Relaxed surfaces of WMoC2 (P-6m2)

Miller indices refer to the conventional cell with roughly a = 2.9 Å, c = 5.7 Å. A slab's termination, or an adsorbate's site, needn't be the most stable one. Unless it was free, the lattice is the bulk crystal's, which may come from another functional.

A (10-10) slab (8 C, 4 Mo and 4 W atoms), relaxed in r2SCAN with the first 8 atoms held:
16
Lattice="2.9122 0 0 0 5.6528 0 0 0 23.1468" pbc="T T F"
W 0 0 6.192
Mo 0 2.826 6.18
C 1.456 1.415 6.948
C 1.456 4.238 6.948
W 1.456 0 8.642
Mo 1.456 2.826 8.642
C 0 1.413 9.483
C 0 4.24 9.483
W 0 0 11.164
Mo 0 2.826 11.165
C 1.456 1.412 11.985
C 1.456 4.241 11.985
W 1.456 0 13.705
Mo 1.456 2.826 13.704
C 0 1.412 14.3
C 0 4.241 14.3

A (10-10) slab with H2O added as an adsorbate (24 C, 2 H, 12 Mo, 1 O and 12 W atoms), relaxed in r2SCAN with the first 24 atoms held:
51
Lattice="2.9122 5.6528 0 -5.8244 5.6528 0 0 0 23.1468" pbc="T T F"
C 0 1.412 6.338
C -2.912 4.241 6.338
C 0 4.241 6.338
C -2.912 7.065 6.338
C 0 7.065 6.338
C -2.912 9.894 6.338
Mo -1.456 2.826 6.936
Mo 1.456 2.826 6.936
W -4.368 5.653 6.935
W -1.456 5.653 6.935
W 1.456 5.653 6.935
Mo -1.456 8.479 6.936
C -1.456 1.413 8.642
C -4.368 4.24 8.642
C -1.456 4.24 8.642
C 1.456 4.24 8.642
C -4.368 7.066 8.642
C -1.456 7.066 8.642
W 0 0 9.483
Mo -2.912 2.826 9.483
Mo 0 2.826 9.483
W -2.912 5.653 9.483
W 0 5.653 9.483
Mo -2.912 8.479 9.483
C 0 1.409 11.175
C -2.912 4.243 11.157
C 0.002 4.242 11.159
C -2.915 7.063 11.165
C 0.002 7.061 11.164
C -2.915 9.896 11.159
Mo -1.455 2.826 12.008
Mo 1.456 2.825 12.009
W -4.369 5.653 12.011
W -1.457 5.655 11.989
W 1.457 5.654 12.011
Mo -1.456 8.476 11.991
C -4.36 4.244 13.657
C -1.464 4.224 13.655
C 1.457 4.237 13.668
C -1.458 7.064 13.695
C -4.356 7.055 13.755
C 1.445 7.07 13.751
W -0.031 5.632 14.44
Mo -2.891 8.5 14.445
Mo -2.935 2.848 14.464
Mo 0.002 2.902 14.487
W -2.883 5.626 14.453
W -2.913 11.224 14.474
O -0.006 1.378 16.248
H -0.825 1.312 16.771
H -5.025 6.964 16.792

A (10-10) slab with H2O added as an adsorbate (24 C, 2 H, 12 Mo, 1 O and 12 W atoms), relaxed in r2SCAN with the first 24 atoms held:
51
Lattice="2.9122 5.6528 0 -5.8244 5.6528 0 0 0 23.1468" pbc="T T F"
C 0 1.412 6.338
C -2.912 4.241 6.338
C 0 4.241 6.338
C -2.912 7.065 6.338
C 0 7.065 6.338
C -2.912 9.894 6.338
Mo -1.456 2.826 6.936
Mo 1.456 2.826 6.936
W -4.368 5.653 6.935
W -1.456 5.653 6.935
W 1.456 5.653 6.935
Mo -1.456 8.479 6.936
C -1.456 1.413 8.642
C -4.368 4.24 8.642
C -1.456 4.24 8.642
C 1.456 4.24 8.642
C -4.368 7.066 8.642
C -1.456 7.066 8.642
W 0 0 9.483
Mo -2.912 2.826 9.483
Mo 0 2.826 9.483
W -2.912 5.653 9.483
W 0 5.653 9.483
Mo -2.912 8.479 9.483
C -0.005 1.415 11.165
C -2.907 4.238 11.165
C -0.004 4.24 11.167
C -2.911 7.058 11.159
C 0.004 7.066 11.167
C -2.914 9.901 11.159
Mo -1.456 2.826 12.024
Mo 1.456 2.827 11.995
W 1.454 5.65 12.007
W -4.368 5.653 11.991
W -1.454 5.656 12.007
Mo -1.456 8.479 11.995
C -1.453 1.418 13.735
C -4.357 4.239 13.676
C -1.459 4.235 13.735
C 1.452 4.232 13.686
C -4.379 7.067 13.676
C -1.452 7.074 13.686
W -2.924 5.676 14.446
W 0 5.653 14.446
W -2.901 11.282 14.447
Mo 0.049 2.823 14.51
Mo -2.912 8.479 14.452
Mo -0.049 8.483 14.51
O -1.456 2.824 16.348
H -1.457 2.018 16.886
H -1.455 3.624 16.895

A (10-10) slab with NH3 added as an adsorbate (24 C, 3 H, 12 Mo, 1 N and 12 W atoms), relaxed in r2SCAN with the first 24 atoms held:
52
Lattice="2.9122 5.6528 0 -5.8244 5.6528 0 0 0 23.1468" pbc="T T F"
W 0 0 6.192
Mo -2.912 2.826 6.18
Mo 0 2.826 6.18
W -2.912 5.653 6.192
W 0 5.653 6.192
Mo -2.912 8.479 6.18
C -1.456 1.415 6.948
C -1.456 4.238 6.948
C 1.456 4.238 6.948
C -4.368 7.068 6.948
C -1.456 7.068 6.948
C -1.456 9.89 6.948
Mo -1.456 2.826 8.642
Mo 1.456 2.826 8.642
W -4.368 5.653 8.642
W -1.456 5.653 8.642
W 1.456 5.653 8.642
Mo -1.456 8.479 8.642
C 0 1.413 9.483
C -2.912 4.24 9.483
C 0 4.24 9.483
C -2.912 7.066 9.483
C 0 7.066 9.483
C -2.912 9.893 9.483
Mo -2.913 2.826 11.164
Mo 0.001 2.828 11.167
W -2.912 5.651 11.164
W -0.001 5.651 11.164
Mo -2.912 8.481 11.165
W -2.912 11.304 11.166
C -4.364 4.24 12
C -1.461 4.242 12
C 1.456 4.241 12.005
C -4.368 7.066 11.988
C -1.456 7.064 11.981
C 1.456 7.064 11.985
Mo -1.435 2.806 13.675
Mo 1.454 2.828 13.712
W -4.389 5.667 13.684
W -1.436 5.669 13.689
W 1.455 5.652 13.704
Mo -1.478 8.463 13.683
C -0.001 1.414 14.279
C -2.914 7.024 14.302
C 0.001 7.11 14.315
C -0.02 4.258 14.366
C -2.894 9.886 14.358
C -2.908 4.232 14.482
N -2.887 4.136 16.019
H -3.004 3.148 16.274
H -1.984 4.461 16.377
H -3.645 4.683 16.433

A (10-10) slab with NH3 added as an adsorbate (24 C, 3 H, 12 Mo, 1 N and 12 W atoms), relaxed in r2SCAN with the first 24 atoms held:
52
Lattice="2.9122 5.6528 0 -5.8244 5.6528 0 0 0 23.1468" pbc="T T F"
C 0 1.412 6.338
C -2.912 4.241 6.338
C 0 4.241 6.338
C -2.912 7.065 6.338
C 0 7.065 6.338
C -2.912 9.894 6.338
Mo -1.456 2.826 6.936
Mo 1.456 2.826 6.936
W -4.368 5.653 6.935
W -1.456 5.653 6.935
W 1.456 5.653 6.935
Mo -1.456 8.479 6.936
C -1.456 1.413 8.642
C -4.368 4.24 8.642
C -1.456 4.24 8.642
C 1.456 4.24 8.642
C -4.368 7.066 8.642
C -1.456 7.066 8.642
W 0 0 9.483
Mo -2.912 2.826 9.483
Mo 0 2.826 9.483
W -2.912 5.653 9.483
W 0 5.653 9.483
Mo -2.912 8.479 9.483
C 0.004 1.408 11.159
C -2.916 4.244 11.165
C 0.005 4.242 11.166
C -2.915 7.064 11.158
C -0.001 7.062 11.156
C -2.913 9.897 11.177
Mo -1.456 2.827 11.989
Mo 1.455 2.827 12.008
W -1.456 5.649 11.988
W -4.368 5.652 12.015
W 1.457 5.652 12.016
Mo -1.457 8.48 12.005
C -1.45 7.077 13.648
C -1.458 4.236 13.692
C -4.364 7.068 13.668
C 1.446 7.062 13.652
C -4.361 4.244 13.77
C 1.447 4.26 13.775
Mo -0.019 2.803 14.441
W -2.87 5.67 14.437
W 0.002 0.098 14.504
W -0.043 5.679 14.451
Mo -2.914 8.423 14.46
Mo 0.019 8.448 14.457
N -2.922 10.337 16.5
H 2.08 4.107 16.709
H -2.069 9.821 16.734
H -2.965 11.149 17.115

A (10-10) slab with NH3 added as an adsorbate (24 C, 3 H, 12 Mo, 1 N and 12 W atoms), relaxed in r2SCAN with the first 24 atoms held:
52
Lattice="2.9122 5.6528 0 -5.8244 5.6528 0 0 0 23.1468" pbc="T T F"
C 0 1.412 6.338
C -2.912 4.241 6.338
C 0 4.241 6.338
C -2.912 7.065 6.338
C 0 7.065 6.338
C -2.912 9.894 6.338
Mo -1.456 2.826 6.936
Mo 1.456 2.826 6.936
W -4.368 5.653 6.935
W -1.456 5.653 6.935
W 1.456 5.653 6.935
Mo -1.456 8.479 6.936
C -1.456 1.413 8.642
C -4.368 4.24 8.642
C -1.456 4.24 8.642
C 1.456 4.24 8.642
C -4.368 7.066 8.642
C -1.456 7.066 8.642
W 0 0 9.483
Mo -2.912 2.826 9.483
Mo 0 2.826 9.483
W -2.912 5.653 9.483
W 0 5.653 9.483
Mo -2.912 8.479 9.483
C -0.003 1.414 11.165
C -2.905 4.238 11.165
C -0.001 4.241 11.166
C -2.909 7.059 11.159
C 0.007 7.065 11.168
C -2.912 9.9 11.158
Mo -1.449 2.827 12.027
W 1.455 5.649 12.007
W -4.371 5.655 11.991
W -1.456 5.656 12.007
Mo -4.366 8.479 11.989
Mo -1.454 8.479 11.997
C -4.369 4.246 13.671
C -1.465 4.232 13.741
C 1.449 4.223 13.675
C -4.385 7.074 13.676
C -1.463 7.068 13.691
C -1.46 1.422 13.753
W -0.006 5.652 14.441
W -2.909 11.267 14.444
W -2.945 5.673 14.451
Mo -2.903 8.487 14.46
Mo -0.038 8.484 14.457
Mo 0.039 2.833 14.551
N -0.832 2.755 16.677
H -1.383 1.92 16.881
H -1.384 3.573 16.931
H -0.006 2.737 17.271
